Relaxed structures: P4/mmm BaNb7O9(001) on P63/mmc AuSn(10-11)

5 cells of BaNb7O9(001) on 3 of AuSn(10-11), with [2-10] along [1-10-1]; the film is strained by +1.6% and −1.9% in the plane and +0.3% along its normal. The learned potential PET-MAD placed the film on the substrate, for up to three pairs of terminations. DFT then relaxed up to 6 Å on each side of the interface, with the rest of the substrate held and the rest of the film rigid, and the same atoms of each slab alone.

The strained slab of P4/mmm BaNb7O9(001) alone (5 Ba, 35 Nb and 45 O atoms), relaxed in r2SCAN+rVV10:
85
Lattice="-6.5014 -6.7296 0 6.5014 -6.7296 0 0 0 24" pbc="T T F"
O 1.046 -12.176 6.774
O 2.346 -8.138 6.774
O -1.555 -6.792 6.774
O 3.646 -4.101 6.774
O -0.255 -2.755 6.774
Ba -0.257 -9.482 6.91
Ba -4.158 -8.136 6.91
Ba 4.944 -6.79 6.91
Ba 1.044 -5.444 6.91
Ba -2.857 -4.099 6.91
O 1.695 -10.156 8.749
O -2.206 -8.81 8.749
O 2.995 -6.118 8.749
O -0.906 -4.772 8.749
O 0.394 -0.734 8.749
Nb 1.045 -12.175 8.826
O -0.905 -11.501 8.754
O 4.296 -8.809 8.754
Nb 2.345 -8.137 8.826
O 0.395 -7.463 8.754
Nb -1.556 -6.791 8.825
O -3.506 -6.117 8.754
Nb 3.645 -4.099 8.825
O 1.695 -3.425 8.754
Nb -0.256 -2.753 8.825
Nb -0.906 -11.502 10.865
Nb 1.694 -10.157 10.857
O -0.256 -9.483 10.908
Nb -2.207 -8.811 10.857
Nb 4.295 -8.81 10.865
O -4.157 -8.137 10.908
Nb 0.394 -7.465 10.865
O 4.945 -6.792 10.908
Nb -3.507 -6.119 10.865
Nb 2.994 -6.119 10.857
O 1.044 -5.446 10.908
Nb -0.906 -4.773 10.857
O -2.857 -4.1 10.908
Nb 1.694 -3.427 10.865
Nb 0.394 -0.735 10.857
Nb 1.046 -12.173 12.944
Nb 2.346 -8.135 12.944
Nb -1.555 -6.789 12.944
Nb 3.647 -4.097 12.944
Nb -0.254 -2.751 12.944
O -0.908 -11.504 12.98
O 1.694 -10.153 12.974
O -2.207 -8.807 12.974
O 4.293 -8.813 12.98
O 0.392 -7.467 12.98
O -3.509 -6.121 12.98
O 2.994 -6.115 12.974
O -0.907 -4.769 12.974
O 1.692 -3.429 12.98
O 0.393 -0.732 12.974
O -0.254 -9.483 15.004
O -4.155 -8.137 15.004
O 4.947 -6.791 15.004
O 1.046 -5.445 15.004
O -2.855 -4.099 15.004
Nb -0.904 -11.501 15.162
Nb 1.692 -10.168 15.175
Nb -2.209 -8.822 15.175
Nb 4.298 -8.809 15.162
Nb 0.397 -7.464 15.162
Nb -3.504 -6.118 15.162
Nb 2.992 -6.13 15.175
Nb -0.909 -4.784 15.175
Nb 1.697 -3.426 15.162
Nb 0.391 -0.747 15.175
Nb 1.048 -12.167 17.07
Nb 2.349 -8.129 17.07
Nb -1.552 -6.783 17.07
Nb 3.649 -4.091 17.07
Nb -0.252 -2.745 17.07
O -0.907 -11.503 17.208
O 1.692 -10.156 17.193
O -2.209 -8.81 17.193
O 4.294 -8.812 17.208
O 0.393 -7.466 17.208
O -3.508 -6.12 17.208
O 2.992 -6.118 17.193
O -0.909 -4.772 17.193
O 1.694 -3.428 17.208
O 0.392 -0.735 17.193

The interface (24 Au, 5 Ba, 35 Nb, 45 O and 24 Sn atoms), relaxed in r2SCAN+rVV10:
133
Lattice="-6.5014 -6.7296 0 6.5014 -6.7296 0 0 0 38.4" pbc="T T F"
Sn -4.331 -5.435 7.522
Sn 0.004 -5.435 7.522
Sn 4.338 -5.435 7.522
Au 0.009 -10.283 7.829
Au -2.158 -3.554 7.829
Au 2.176 -3.554 7.829
Sn -2.158 -8.651 7.899
Sn 2.177 -8.651 7.899
Sn 0.009 -1.921 7.899
Au 0.001 -12.888 9.246
Au -2.167 -6.159 9.246
Au 2.168 -6.159 9.246
Sn 0.002 -10.399 10.627
Sn -2.165 -3.669 10.627
Sn 2.17 -3.669 10.627
Au -2.166 -8.562 10.81
Au 2.168 -8.562 10.81
Au 0.001 -1.832 10.81
Sn -4.332 -6.694 11.021
Sn 0.002 -6.694 11.021
Sn 4.337 -6.694 11.021
Au -2.167 -10.917 12.395
Au 2.167 -10.917 12.395
Au 0 -4.187 12.395
Sn -2.169 -8.391 13.775
Sn 2.184 -8.428 13.753
Au 4.31 -6.581 13.827
Sn 0.008 -1.692 13.761
Au -4.359 -6.577 13.936
Au 0.051 -6.526 13.92
Sn -0.011 -11.392 14.167
Sn -2.17 -4.683 14.161
Sn 2.184 -4.597 14.239
Au 0.013 -8.839 15.526
Au -4.295 -8.89 15.644
Au 4.372 -8.875 15.573
Sn 4.232 -6.149 16.542
Sn -4.391 -6.207 16.706
Sn 0.085 -6.151 16.679
Au -0.038 -11.159 17.041
Au -2.223 -4.524 17.077
Au 2.171 -4.395 17.319
Sn 2.142 -9.545 17.41
Sn -0.087 -2.905 17.589
Au -2.139 -7.223 17.727
Au -0.127 -0.307 17.876
Sn -2.116 -9.789 18.03
Au 2.203 -7.03 18.108
Nb 0.273 -12.691 20.513
O 0.929 -10.674 20.512
O -2.964 -9.305 20.503
O 3.541 -9.315 20.509
Nb 1.585 -8.667 20.517
O -0.362 -7.981 20.514
Nb -2.309 -7.266 20.523
O -4.274 -6.621 20.505
O -1.664 -5.28 20.519
O 4.818 -5.284 20.493
Nb 2.858 -4.605 20.509
O 0.925 -3.938 20.517
Nb -1.025 -3.272 20.529
O 2.224 -6.611 20.561
O -0.381 -1.251 20.559
Nb 0.925 -10.672 22.515
Nb -2.972 -9.32 22.514
Nb 3.522 -9.317 22.545
Nb -0.374 -7.971 22.545
Nb -4.28 -6.624 22.538
Nb -1.668 -5.277 22.527
Nb 4.821 -5.279 22.529
Nb 0.929 -3.929 22.548
Nb -0.373 -1.242 22.538
Nb 2.229 -6.631 22.55
O -1.024 -9.993 22.652
O 4.178 -7.299 22.668
O 0.278 -5.952 22.668
O -3.623 -4.607 22.661
O 1.582 -1.915 22.661
Nb 0.277 -12.68 24.693
O 0.925 -10.662 24.698
O -2.973 -9.316 24.694
O 3.526 -9.319 24.699
Nb 1.575 -8.647 24.692
O -0.376 -7.974 24.7
Nb -2.326 -7.299 24.691
O -4.275 -6.625 24.697
O 2.226 -6.625 24.708
O -1.676 -5.279 24.7
O 4.828 -5.279 24.694
Nb 2.882 -4.601 24.695
O 0.928 -3.933 24.7
Nb -1.025 -3.263 24.695
O -0.374 -1.242 24.708
O -1.026 -9.987 26.738
O 4.175 -7.295 26.738
O 0.274 -5.949 26.738
O -3.627 -4.603 26.738
O 1.575 -1.911 26.738
Nb 0.923 -10.666 26.821
Nb -2.978 -9.32 26.821
Nb 3.529 -9.315 26.82
Nb -0.372 -7.969 26.82
Nb -4.273 -6.623 26.82
Nb 2.224 -6.628 26.821
Nb -1.677 -5.282 26.821
Nb 4.829 -5.277 26.82
Nb 0.928 -3.932 26.82
Nb -0.377 -1.244 26.821
Nb 0.275 -12.676 28.818
Nb 1.575 -8.638 28.818
Nb -2.326 -7.292 28.818
Nb 2.875 -4.6 28.818
Nb -1.025 -3.254 28.818
O 0.924 -10.659 28.926
O -2.977 -9.313 28.926
O 3.526 -9.312 28.929
O -0.375 -7.966 28.929
O -4.276 -6.62 28.929
O 2.224 -6.622 28.926
O -1.676 -5.276 28.926
O 4.826 -5.274 28.929
O 0.925 -3.928 28.929
O -0.376 -1.238 28.926
Ba -1.027 -9.983 30.765
Ba 4.175 -7.291 30.765
Ba 0.274 -5.945 30.765
Ba -3.627 -4.599 30.765
Ba 1.574 -1.908 30.765
O 0.273 -12.679 30.869
O 1.574 -8.642 30.869
O -2.327 -7.296 30.869
O 2.874 -4.604 30.869
O -1.027 -3.258 30.869

The strained slab of P4/mmm BaNb7O9(001) alone (5 Ba, 35 Nb and 45 O atoms), relaxed in r2SCAN+rVV10:
85
Lattice="-6.5014 -6.7296 0 6.5014 -6.7296 0 0 0 24" pbc="T T F"
O 0.941 -10.65 6.842
O -2.959 -9.304 6.842
O 3.541 -9.304 6.835
O -0.36 -7.958 6.835
O -4.26 -6.612 6.835
O 2.241 -6.612 6.842
O -1.659 -5.266 6.842
O 4.842 -5.266 6.835
O 0.941 -3.921 6.835
O -0.359 -1.229 6.842
Nb 0.291 -12.669 6.942
Nb 1.591 -8.63 6.942
Nb -2.31 -7.285 6.942
Nb 2.891 -4.593 6.942
Nb -1.009 -3.247 6.942
Nb 0.941 -10.65 8.858
Nb -2.96 -9.304 8.858
Nb 3.541 -9.304 8.873
Nb -0.359 -7.958 8.873
Nb -4.26 -6.612 8.873
Nb 2.241 -6.612 8.858
Nb -1.66 -5.266 8.858
Nb 4.842 -5.267 8.873
Nb 0.941 -3.921 8.873
Nb -0.359 -1.228 8.858
O -1.01 -9.977 9.001
O 4.191 -7.285 9.001
O 0.291 -5.939 9.001
O -3.61 -4.593 9.002
O 1.591 -1.901 9.001
Nb 0.291 -12.668 11.042
O 0.941 -10.649 11.033
O -2.96 -9.303 11.033
O 3.541 -9.304 11.031
Nb 1.591 -8.63 11.042
O -0.36 -7.958 11.031
Nb -2.31 -7.284 11.042
O -4.261 -6.612 11.031
O 2.241 -6.611 11.033
O -1.66 -5.265 11.033
O 4.841 -5.267 11.031
Nb 2.891 -4.592 11.043
O 0.941 -3.921 11.031
Nb -1.01 -3.247 11.042
O -0.36 -1.228 11.033
O -1.011 -9.974 13.073
O 4.191 -7.282 13.073
O 0.29 -5.936 13.073
O -3.611 -4.59 13.073
O 1.59 -1.898 13.073
Nb 0.939 -10.652 13.156
Nb -2.962 -9.306 13.156
Nb 3.544 -9.302 13.155
Nb -0.357 -7.956 13.155
Nb -4.258 -6.61 13.155
Nb 2.239 -6.614 13.156
Nb -1.662 -5.269 13.156
Nb 4.844 -5.264 13.155
Nb 0.943 -3.918 13.155
Nb -0.362 -1.231 13.156
Nb 0.29 -12.662 15.154
Nb 1.59 -8.625 15.154
Nb -2.311 -7.279 15.154
Nb 2.891 -4.587 15.154
Nb -1.01 -3.241 15.154
O 0.939 -10.646 15.262
O -2.962 -9.3 15.262
O 3.541 -9.299 15.265
O -0.36 -7.953 15.265
O -4.261 -6.607 15.265
O 2.24 -6.608 15.262
O -1.661 -5.262 15.262
O 4.841 -5.261 15.265
O 0.941 -3.915 15.265
O -0.361 -1.225 15.262
Ba -1.011 -9.97 17.101
Ba 4.19 -7.278 17.101
Ba 0.289 -5.932 17.101
Ba -3.612 -4.586 17.101
Ba 1.589 -1.894 17.101
O 0.288 -12.666 17.205
O 1.589 -8.628 17.205
O -2.312 -7.282 17.205
O 2.889 -4.59 17.205
O -1.012 -3.245 17.205

The interface (24 Au, 5 Ba, 35 Nb, 45 O and 24 Sn atoms), relaxed in r2SCAN+rVV10:
133
Lattice="-6.5014 -6.7296 0 6.5014 -6.7296 0 0 0 38.4" pbc="T T F"
Au -4.337 -8.034 7.376
Au -0.002 -8.034 7.376
Au 4.332 -8.034 7.376
Sn -4.335 -5.537 8.17
Sn 0 -5.537 8.17
Sn 4.334 -5.537 8.17
Au 0 -10.588 8.484
Au -2.167 -3.858 8.484
Au 2.168 -3.858 8.484
Sn -2.168 -8.804 8.82
Sn 2.166 -8.804 8.82
Sn -0.001 -2.074 8.82
Au -0.004 -12.919 10.073
Au -2.171 -6.189 10.073
Au 2.163 -6.189 10.073
Sn 0.001 -10.412 11.4
Sn -2.166 -3.682 11.4
Sn 2.168 -3.682 11.4
Au -2.167 -8.571 11.618
Au 2.167 -8.571 11.618
Au 0 -1.841 11.618
Sn -4.335 -6.712 11.851
Sn -0.001 -6.712 11.851
Sn 4.333 -6.712 11.851
Au -2.167 -10.917 13.174
Au 2.167 -10.917 13.174
Au 0 -4.187 13.174
Sn -2.126 -8.382 14.526
Sn 2.196 -8.377 14.529
Sn 0.043 -1.635 14.532
Au -4.265 -6.496 14.783
Au 0.039 -6.495 14.77
Au 4.369 -6.469 14.822
Sn 0.031 -11.363 14.964
Sn -2.139 -4.641 14.976
Sn 2.167 -4.647 14.974
Au -4.313 -8.925 16.301
Au 0.02 -8.9 16.335
Au 4.377 -8.88 16.307
Sn 0.359 -6.421 17.636
Au 0.558 -11.556 17.71
Sn 4.901 -6.462 17.699
Sn -3.741 -6.425 17.666
Au 2.651 -4.972 17.767
Au -1.659 -4.615 17.8
Sn -2.128 -9.47 17.922
Sn 2.273 -9.418 17.931
Sn 0.102 -2.482 18.084
O 4.573 -6.553 20.642
Nb 0.035 -0.509 20.649
O 0.681 -11.955 20.703
Nb 1.346 -9.931 20.68
O -0.597 -9.268 20.677
Nb -2.551 -8.592 20.692
O -4.514 -7.916 20.66
O 1.977 -7.878 20.669
O -1.92 -6.586 20.672
Nb 2.619 -5.852 20.655
O 0.667 -5.21 20.655
Nb -1.294 -4.59 20.667
O -3.221 -3.895 20.682
O 3.277 -3.861 20.69
O -0.66 -2.546 20.687
Nb 0.678 -11.96 22.692
Nb -0.619 -9.257 22.713
Nb -4.542 -7.912 22.698
Nb 1.984 -7.904 22.661
Nb -1.919 -6.564 22.689
Nb 4.583 -6.566 22.679
Nb 0.675 -5.218 22.696
Nb -3.225 -3.875 22.711
Nb 3.279 -3.88 22.686
Nb -0.622 -2.518 22.674
O -1.271 -11.28 22.814
O 3.928 -8.582 22.809
O 0.032 -7.238 22.818
O -3.871 -5.899 22.82
O 1.325 -3.202 22.811
Nb 1.331 -9.928 24.845
Nb -2.573 -8.584 24.849
O 4.578 -6.566 24.846
Nb 2.627 -5.895 24.848
Nb -1.27 -4.55 24.847
Nb 0.025 -0.511 24.84
O 0.678 -11.949 24.862
O -0.622 -9.257 24.857
O -4.525 -7.914 24.852
O 1.979 -7.911 24.851
O -1.922 -6.566 24.856
O 0.678 -5.22 24.851
O -3.221 -3.874 24.857
O 3.278 -3.873 24.856
O -0.625 -2.528 24.854
O -1.273 -11.274 26.893
O 3.928 -8.582 26.893
O 0.027 -7.236 26.893
O -3.874 -5.89 26.893
O 1.327 -3.198 26.893
Nb 0.676 -11.952 26.976
Nb -0.619 -9.256 26.975
Nb -4.52 -7.91 26.975
Nb 1.976 -7.915 26.976
Nb -1.925 -6.569 26.976
Nb 4.582 -6.564 26.975
Nb 0.681 -5.218 26.975
Nb -3.22 -3.872 26.975
Nb 3.276 -3.877 26.976
Nb -0.624 -2.531 26.976
Nb 1.328 -9.925 28.973
Nb -2.573 -8.579 28.973
Nb 2.628 -5.887 28.973
Nb -1.273 -4.541 28.973
Nb 0.027 -0.503 28.973
O 0.677 -11.946 29.081
O -0.622 -9.253 29.084
O -4.523 -7.907 29.084
O 1.977 -7.908 29.081
O -1.924 -6.562 29.081
O 4.579 -6.561 29.084
O 0.678 -5.215 29.084
O -3.223 -3.869 29.084
O 3.277 -3.87 29.081
O -0.624 -2.525 29.081
Ba -1.274 -11.27 30.921
Ba 3.927 -8.578 30.921
Ba 0.026 -7.232 30.921
Ba -3.875 -5.886 30.921
Ba 1.327 -3.194 30.921
O 1.326 -9.928 31.024
O -2.575 -8.582 31.024
O 2.626 -5.891 31.024
O -1.274 -4.545 31.024
O 0.026 -0.507 31.024
